Relaxed structures from a DFT study of an O vacancy in a stack of amorphous HfO2 between TaN(001) electrodes

They can include metastable forms and reference structures, such as a clean host or a free molecule. Learned potentials proposed many of the starting structures, and made any amorphous part.

A periodic cell (Hf57N65O113Ta65), relaxed in r2SCAN:
300
Lattice="11.2093 0 0 0 11.2093 0 0.0931 0.4669 27.5963" pbc="T T T"
Ta 7.046 1.594 0.032
Ta 8.595 4.006 0
N 10.967 4.521 0.017
Ta 8.221 8.523 0.039
Ta 2.984 0.716 0.14
Ta 4.701 3.136 0.117
Ta 6.339 5.617 0.057
N 8.409 6.264 0.063
Ta 10.522 6.921 0.066
N 5.783 8.034 0.135
Ta 0.991 9.321 0.076
Ta 9.766 10.889 0.056
N 0.705 0.251 0.195
N 9.298 1.936 0.2
Ta 0.334 2.362 0.213
Ta 1.952 4.806 0.153
Ta 3.547 7.528 0.189
N 3.271 9.75 0.23
Ta 5.376 10.401 0.174
N 7.585 10.63 0.176
Ta 1.562 7.193 2.021
Ta 2.312 2.917 2.121
N 8.88 4.199 2.081
Ta 3.953 5.472 2.068
N 7.947 8.317 2.06
Ta 4.97 1.14 2.171
Ta 6.71 3.676 2.158
N 6.171 5.838 2.172
N 10.586 6.715 2.248
Ta 10.122 8.901 2.19
N 9.652 11.196 2.222
N 2.7 0.791 2.261
Ta 9.149 2.12 2.311
N 0.175 2.321 2.328
N 4.505 3.315 2.3
Ta 8.371 6.232 2.257
N 1.196 9.247 2.3
N 5.533 10.169 2.261
Ta 0.578 0.089 2.401
N 7.125 1.461 2.417
N 1.832 5.071 2.419
N 3.677 7.67 2.401
Ta 5.845 7.998 2.43
Ta 3.34 9.874 2.437
Ta 7.667 10.464 2.38
Ta 10.946 4.538 2.454
N 4.172 5.331 4.305
Ta 7.952 8.478 4.287
Ta 2.837 0.555 4.409
N 4.925 1.149 4.404
Ta 0.144 2.579 4.425
N 6.72 3.799 4.361
Ta 8.931 4.139 4.369
Ta 6.243 5.999 4.377
Ta 10.501 6.617 4.43
N 1.501 7.209 4.37
Ta 5.335 10.202 4.445
Ta 9.83 10.934 4.426
N 9.249 1.871 4.513
N 2.361 2.871 4.476
Ta 1.028 9.432 4.503
N 0.688 0.449 4.579
Ta 4.62 3.261 4.645
Ta 2.051 5.107 4.612
N 8.382 6.302 4.591
Ta 3.757 7.473 4.562
N 10.129 8.764 4.56
N 7.557 10.639 4.635
Ta 7.061 1.584 4.68
N 11.099 4.637 4.728
N 5.819 8.13 4.719
N 3.203 9.597 4.65
N 8.002 8.39 6.351
N 2.925 0.821 6.575
N 0.127 2.326 6.618
N 8.757 4.263 6.582
Ta 3.998 5.562 6.623
N 6.243 5.793 6.619
N 0.962 9.157 6.617
Ta 5.058 1.259 6.693
Ta 9.178 2.094 6.697
Ta 6.706 3.601 6.661
N 1.847 4.864 6.691
N 10.622 6.702 6.657
Ta 1.623 7.043 6.677
N 3.686 7.782 6.735
N 5.352 10.244 6.688
N 9.731 11.044 6.661
Ta 0.785 0.187 6.774
N 7.222 1.285 6.808
N 4.402 3.416 6.751
Ta 3.091 9.89 6.792
Ta 2.242 2.782 6.925
Ta 5.924 8.03 6.879
Ta 10.889 4.509 6.978
Ta 8.382 6.399 6.983
Ta 10.012 8.831 6.974
Ta 7.591 10.361 7.026
Ta 2.771 0.74 8.826
Ta 4.686 3.215 8.823
Ta 1.976 5.172 8.81
N 4.121 5.454 8.838
N 1.592 7.234 8.821
Ta 0.986 9.303 8.803
N 4.935 1.022 8.89
Ta 6.999 1.703 8.88
N 9.259 1.951 8.857
Ta 0.219 2.507 8.865
N 6.777 3.815 8.856
Ta 8.999 4.114 8.928
Ta 6.251 5.98 8.868
Ta 10.537 6.806 8.918
Ta 3.929 7.638 8.876
Ta 5.437 10.028 8.906
Ta 9.8 11.035 8.859
N 0.642 0.33 8.99
N 3.193 9.747 8.997
N 2.457 2.955 9.141
N 11.127 4.708 9.242
Ta 7.995 8.463 9.236
N 7.572 10.697 9.177
N 8.432 6.266 9.272
N 10.093 8.912 9.321
N 5.949 8.018 9.672
O 1.116 9.265 10.848
O 6.817 1.434 10.886
O 2.002 5.181 10.923
O 3.023 0.767 10.961
O 0.304 2.548 10.992
O 9.156 4.127 10.979
O 6.359 5.743 11.006
O 3.669 7.707 10.982
O 5.055 10.151 11.03
O 9.723 11.217 11.023
O 4.621 3.105 11.079
O 10.458 6.825 11.075
Hf 7.766 10.808 11.319
Hf 2.426 3.001 11.367
Hf 8.364 5.935 11.507
Hf 2.998 9.764 11.459
Hf 11.142 4.682 11.641
Hf 10.465 8.979 11.568
Hf 5.735 7.663 11.748
Hf 5.001 1.033 11.798
Hf 10.839 1.319 12.544
Hf 2.786 6.397 12.473
Hf 5.355 4.213 12.829
O 4.729 6.163 12.804
O 7.512 7.315 12.848
O 0.055 10.543 12.798
O 6.425 11.196 12.832
O 3.186 4.274 13.037
O 2.464 8.357 12.965
O 1.797 1.873 13.062
O 7.334 4.289 13.111
O 9.655 5.459 13.116
O 3.401 10.737 13.243
O 8.937 1.687 13.252
O 0.981 5.734 13.297
O 8.654 9.998 13.285
O 10.821 3.323 13.446
O 4.973 2.216 13.491
O 10.599 8.163 13.502
O 5.322 8.595 13.628
Hf 1.556 3.764 14.107
Hf 8.92 3.699 14.158
Hf 7.619 0.48 14.333
Hf 7.295 8.428 14.507
O 0.17 0.915 14.639
Hf 10.797 6.483 14.621
Hf 3.538 8.855 14.599
Hf 10.491 9.943 14.59
Hf 2.376 0.654 14.705
O 5.335 4.334 15.025
O 3.057 6.923 15.027
O 1.686 9.91 15.114
O 7.031 2.08 15.335
O 2.813 2.696 15.378
O 6.596 10.152 15.356
O 4.229 0.447 15.582
O 9.376 5.306 15.589
O 9.097 11.33 15.65
Hf 4.877 2.418 15.691
O 0.789 4.981 15.745
O 9.048 8.692 15.699
O 6.713 7.073 15.772
O 0.592 7.588 16.031
O 9.44 2.773 16.059
Hf 10.871 1.255 16.54
Hf 6.017 5.466 16.54
O 10.937 10.318 16.623
Hf 2.199 6.178 16.71
O 3.635 9.289 16.706
O 1.702 0.885 16.907
Hf 5.468 10.577 17.021
Hf 1.317 9.218 17.099
O 4.155 5.702 17.197
O 5.766 1.406 17.298
O 7.073 3.873 17.292
Hf 10.159 4.497 17.301
Hf 7.815 1.835 17.371
O 0.37 3.02 17.429
Hf 9.069 9.776 17.474
O 7.408 10.916 17.752
O 4.139 3.066 17.904
O 9.604 0.704 18.071
O 2.246 7.607 18.066
Hf 2.12 2.443 18.201
O 5.652 8.873 18.275
O 8.834 5.588 18.458
O 0.063 5.912 18.459
O 10.783 8.721 18.516
O 9.234 3.128 18.649
O 2.277 4.695 18.573
O 6.203 5.795 18.738
O 8.225 8.291 18.65
O 4.348 11.05 18.728
Hf 3.715 8.938 18.895
O 1.91 9.988 18.953
Hf 4.25 5.049 19.231
Hf 4.974 1.625 19.312
O 6.951 2.272 19.327
Hf 7.523 4.29 19.359
Hf 9.743 7.163 19.402
O 0.82 1.596 19.593
O 4.224 7.108 19.613
Hf 6.46 7.706 19.731
Hf 10.025 1.574 19.901
O 3.138 2.215 20.088
Hf 1.289 5.659 20.129
O 10.431 10.799 20.364
Hf 0.813 9.632 20.543
O 5.461 3.941 20.604
O 8.413 0.726 20.777
O 8.024 6.667 20.785
O 1.692 7.649 20.852
O 0.77 3.929 20.969
O 3.203 5.35 21.034
O 10.637 6.002 21.03
O 4.226 9.219 20.97
O 7.108 9.263 21.014
O 5.562 0.843 21.097
O 8.418 3.572 21.081
O 10.254 8.527 21.12
Hf 1.607 1.992 21.517
O 5.627 6.864 21.525
Hf 8.897 10.174 21.673
Hf 7.189 1.895 21.823
O 10.674 2.051 21.826
Hf 3.562 7.413 21.843
O 1.726 11.004 21.755
Hf 10.125 4.186 22.023
Hf 5.623 10.242 22.134
Hf 4.606 4.27 22.544
Hf 7.234 6.889 22.708
O 2.921 3.088 22.792
Hf 10.433 7.313 22.769
O 7.232 11.261 22.887
O 9.171 5.76 23.153
O 8.747 8.466 23.203
O 9.956 10.994 23.208
O 5.857 2.597 23.273
O 6.507 5.058 23.323
O 2.579 8.696 23.303
O 8.701 2.668 23.419
O 3.906 6.036 23.371
O 5.944 8.547 23.444
O 4.268 11.12 23.419
O 1.232 1.375 23.645
O 11.202 3.791 23.644
O 0.8 6.446 23.622
Hf 2.342 10.741 23.798
Hf 10.411 1.682 24.055
Hf 7.388 3.748 24.703
Hf 2.28 2.942 24.814
Hf 9.578 9.717 24.828
Hf 5.256 1.208 24.892
O 4.245 3.789 24.898
Hf 1.4 7.938 24.987
Hf 11.068 5.046 25.271
O 3.088 1.172 25.352
Hf 4.151 5.806 25.403
O 7.123 1.878 25.495
O 6.098 6.538 25.549
Hf 5.831 8.595 25.476
O 1.565 9.931 25.504
O 9.874 0.48 25.611
O 9.114 4.432 25.565
O 1.997 5.138 25.559
O 10.712 6.998 25.636
O 3.741 7.876 25.606
O 7.844 8.967 25.632
O 0.375 2.827 25.739
O 5.528 10.579 25.688
N 6.664 4.131 26.686
N 10.363 9.356 26.726
N 5.031 1.646 26.914
N 1.589 7.53 27.31
N 2.61 3.236 27.394
N 4.21 5.781 27.504

A periodic cell (Hf57N65O113Ta65), relaxed in HSE06:
300
Lattice="11.2093 0 0 0 11.2093 0 0.0931 0.4669 27.5963" pbc="T T T"
Ta 7.043 1.588 0.043
Ta 8.595 4 0.028
Ta 4.703 3.139 0.137
N 10.982 4.502 0.052
Ta 6.341 5.604 0.077
N 8.416 6.256 0.089
Ta 10.536 6.917 0.102
N 5.785 8.039 0.148
Ta 8.227 8.521 0.057
Ta 0.994 9.323 0.108
Ta 9.773 10.887 0.082
N 0.711 0.257 0.216
Ta 3.006 0.721 0.155
N 9.301 1.922 0.223
Ta 0.343 2.355 0.24
Ta 1.974 4.814 0.188
Ta 3.557 7.517 0.223
Ta 5.382 10.395 0.201
N 7.596 10.62 0.195
N 3.269 9.766 0.252
Ta 2.299 2.923 2.139
N 8.893 4.184 2.104
Ta 3.959 5.478 2.081
Ta 1.568 7.216 2.064
N 7.964 8.301 2.074
Ta 4.988 1.156 2.176
Ta 6.719 3.672 2.188
N 6.172 5.832 2.174
Ta 10.117 8.89 2.18
N 2.728 0.81 2.254
Ta 9.141 2.109 2.317
N 0.162 2.328 2.344
N 4.506 3.321 2.3
Ta 8.362 6.213 2.268
N 10.584 6.709 2.276
N 1.175 9.254 2.343
N 5.51 10.17 2.29
N 9.664 11.144 2.265
Ta 0.612 0.105 2.426
N 7.132 1.459 2.42
N 1.843 5.091 2.436
N 3.695 7.68 2.42
Ta 5.873 7.985 2.438
Ta 7.636 10.455 2.4
Ta 10.961 4.54 2.472
Ta 3.331 9.887 2.453
N 4.186 5.343 4.316
Ta 7.959 8.507 4.285
Ta 2.887 0.567 4.39
N 4.945 1.173 4.39
Ta 0.17 2.588 4.436
N 6.73 3.792 4.378
Ta 8.953 4.15 4.378
Ta 6.254 6.01 4.368
Ta 10.512 6.605 4.443
N 1.51 7.21 4.407
N 9.261 1.892 4.508
N 2.373 2.888 4.484
N 10.13 8.778 4.521
Ta 1.01 9.449 4.542
Ta 5.346 10.228 4.469
Ta 9.884 10.965 4.466
N 0.747 0.471 4.574
Ta 4.616 3.273 4.649
Ta 2.069 5.117 4.617
N 8.392 6.319 4.58
Ta 3.77 7.479 4.572
N 3.2 9.613 4.647
N 7.587 10.651 4.642
Ta 7.066 1.572 4.678
N 11.118 4.641 4.729
N 5.817 8.144 4.695
N 8.01 8.413 6.335
N 2.943 0.821 6.558
N 0.141 2.326 6.614
Ta 6.711 3.6 6.65
N 8.763 4.261 6.593
Ta 4.003 5.574 6.617
N 6.259 5.81 6.624
N 0.966 9.174 6.639
Ta 0.815 0.204 6.743
Ta 5.068 1.263 6.661
Ta 9.198 2.099 6.685
N 1.86 4.864 6.687
N 10.639 6.712 6.661
Ta 1.633 7.047 6.694
N 3.696 7.793 6.731
N 5.37 10.248 6.696
N 9.75 11.058 6.666
N 7.235 1.323 6.809
N 4.424 3.422 6.757
Ta 5.945 8.039 6.85
Ta 3.1 9.902 6.787
Ta 2.267 2.773 6.897
Ta 10.906 4.494 6.966
Ta 8.404 6.418 6.95
Ta 10.013 8.848 6.954
Ta 7.609 10.387 7.008
Ta 2.795 0.744 8.802
N 9.262 1.961 8.846
Ta 0.215 2.514 8.843
Ta 4.701 3.231 8.809
N 6.79 3.82 8.837
Ta 1.99 5.194 8.789
N 4.136 5.471 8.834
N 1.61 7.242 8.834
Ta 1.008 9.278 8.794
Ta 9.784 11.047 8.84
N 0.645 0.307 8.935
N 4.944 1.044 8.862
Ta 6.998 1.714 8.87
Ta 9.025 4.121 8.908
Ta 6.263 6.007 8.855
Ta 10.539 6.829 8.895
Ta 3.958 7.652 8.862
Ta 5.464 10.023 8.896
N 3.211 9.752 8.981
N 2.452 2.96 9.103
N 11.141 4.724 9.207
N 8.446 6.257 9.218
Ta 8.004 8.464 9.201
N 7.577 10.703 9.163
N 10.106 8.938 9.288
N 5.959 8.032 9.691
O 1.122 9.285 10.839
O 3.035 0.774 10.943
O 6.828 1.439 10.864
O 2.007 5.169 10.894
O 0.296 2.543 10.967
O 9.163 4.154 10.956
O 6.403 5.761 10.981
O 10.464 6.839 11.049
O 3.687 7.713 10.965
O 5.059 10.184 11.005
O 9.722 11.215 11.008
O 4.623 3.104 11.062
Hf 2.422 2.99 11.337
Hf 7.766 10.813 11.3
Hf 3.013 9.76 11.443
Hf 8.4 5.973 11.469
Hf 11.153 4.672 11.614
Hf 10.471 8.989 11.551
Hf 5.749 7.633 11.746
Hf 5.008 1.043 11.769
Hf 2.796 6.38 12.429
Hf 10.837 1.322 12.536
O 4.731 6.136 12.772
O 7.524 7.314 12.84
O 11.242 10.542 12.794
O 6.434 11.211 12.808
Hf 5.353 4.182 12.856
O 2.482 8.335 12.945
O 1.778 1.858 13.036
O 3.186 4.263 13.003
O 7.324 4.259 13.136
O 9.662 5.46 13.095
O 3.385 10.72 13.235
O 8.937 1.686 13.261
O 0.994 5.729 13.264
O 8.641 10.001 13.287
O 10.823 3.322 13.422
O 4.969 2.202 13.478
O 10.591 8.165 13.493
O 5.324 8.576 13.616
Hf 8.932 3.705 14.142
Hf 1.559 3.753 14.071
Hf 7.608 0.467 14.33
Hf 7.286 8.412 14.507
O 0.167 0.908 14.633
Hf 10.82 6.472 14.595
Hf 3.533 8.855 14.586
Hf 10.466 9.943 14.582
Hf 2.36 0.647 14.693
O 5.311 4.312 15.037
O 3.066 6.932 15.042
O 1.689 9.899 15.12
O 2.807 2.669 15.329
O 6.578 10.137 15.346
O 6.993 2.036 15.361
O 4.214 0.431 15.582
O 9.408 5.301 15.574
O 9.094 11.333 15.647
Hf 4.854 2.393 15.708
O 0.823 4.976 15.713
O 9.032 8.701 15.698
O 6.706 7.047 15.761
O 0.589 7.569 16.029
O 9.415 2.775 16.057
Hf 10.851 1.255 16.533
Hf 5.999 5.454 16.545
O 10.927 10.312 16.616
Hf 2.203 6.173 16.696
O 3.635 9.282 16.71
O 1.675 0.908 16.907
Hf 5.456 10.565 17.023
Hf 1.302 9.2 17.097
O 4.143 5.674 17.213
O 5.741 1.388 17.32
O 7.046 3.864 17.297
Hf 10.133 4.489 17.308
Hf 7.79 1.822 17.375
O 0.341 3.024 17.434
Hf 9.065 9.774 17.473
O 7.401 10.909 17.734
O 4.092 3.021 17.891
O 9.594 0.7 18.074
O 2.242 7.601 18.058
Hf 2.086 2.444 18.224
O 5.643 8.865 18.285
O 8.812 5.578 18.466
O 11.247 5.895 18.482
O 10.768 8.718 18.522
O 9.201 3.116 18.647
O 2.266 4.686 18.603
O 6.187 5.786 18.746
O 8.219 8.292 18.66
O 4.344 11.028 18.738
Hf 3.705 8.933 18.894
O 1.896 9.972 18.952
Hf 4.947 1.61 19.32
O 6.921 2.266 19.335
Hf 4.234 5.062 19.255
Hf 7.502 4.274 19.363
Hf 9.724 7.154 19.413
O 0.789 1.603 19.615
O 4.214 7.108 19.625
Hf 6.456 7.703 19.738
Hf 9.998 1.566 19.912
O 3.111 2.193 20.097
Hf 1.267 5.651 20.148
O 10.413 10.799 20.388
Hf 0.795 9.63 20.543
O 5.431 3.943 20.615
O 8.394 0.718 20.793
O 8.014 6.674 20.79
O 1.677 7.646 20.862
O 0.748 3.928 20.998
O 10.62 5.998 21.049
O 4.21 9.21 20.984
O 7.097 9.257 21.032
O 5.545 0.838 21.112
O 8.407 3.557 21.082
O 3.184 5.363 21.053
O 10.245 8.527 21.131
Hf 1.582 1.99 21.534
O 5.618 6.867 21.532
Hf 8.883 10.17 21.695
Hf 7.171 1.884 21.841
O 10.655 2.048 21.843
O 1.706 10.993 21.774
Hf 3.549 7.408 21.851
Hf 10.101 4.178 22.05
Hf 5.608 10.233 22.14
Hf 4.593 4.266 22.578
Hf 7.22 6.892 22.716
O 2.904 3.082 22.805
Hf 10.418 7.311 22.78
O 7.211 11.258 22.897
O 9.146 5.769 23.157
O 8.742 8.468 23.215
O 9.929 10.996 23.237
O 5.851 2.596 23.295
O 6.496 5.061 23.343
O 2.547 8.687 23.328
O 8.693 2.677 23.432
O 3.9 6.042 23.384
O 4.264 11.095 23.448
O 5.945 8.541 23.464
O 1.22 1.371 23.666
O 11.176 3.786 23.671
O 0.763 6.438 23.661
Hf 2.332 10.729 23.812
Hf 10.401 1.68 24.074
Hf 7.384 3.752 24.725
Hf 2.283 2.94 24.828
Hf 5.265 1.187 24.912
O 4.228 3.814 24.888
Hf 9.583 9.713 24.855
Hf 1.369 7.942 25.016
Hf 11.072 5.035 25.307
O 3.099 1.18 25.359
Hf 4.135 5.825 25.422
O 7.127 1.878 25.512
Hf 5.835 8.589 25.5
O 1.56 9.929 25.524
O 9.891 0.47 25.637
O 9.111 4.431 25.594
O 1.997 5.149 25.59
O 6.09 6.537 25.581
O 3.751 7.884 25.634
O 10.724 6.984 25.692
O 7.853 8.962 25.655
O 5.536 10.571 25.723
O 0.387 2.839 25.762
N 6.665 4.125 26.704
N 10.365 9.35 26.757
N 5.037 1.644 26.924
N 2.606 3.236 27.43
N 1.6 7.532 27.359
N 4.217 5.776 27.522
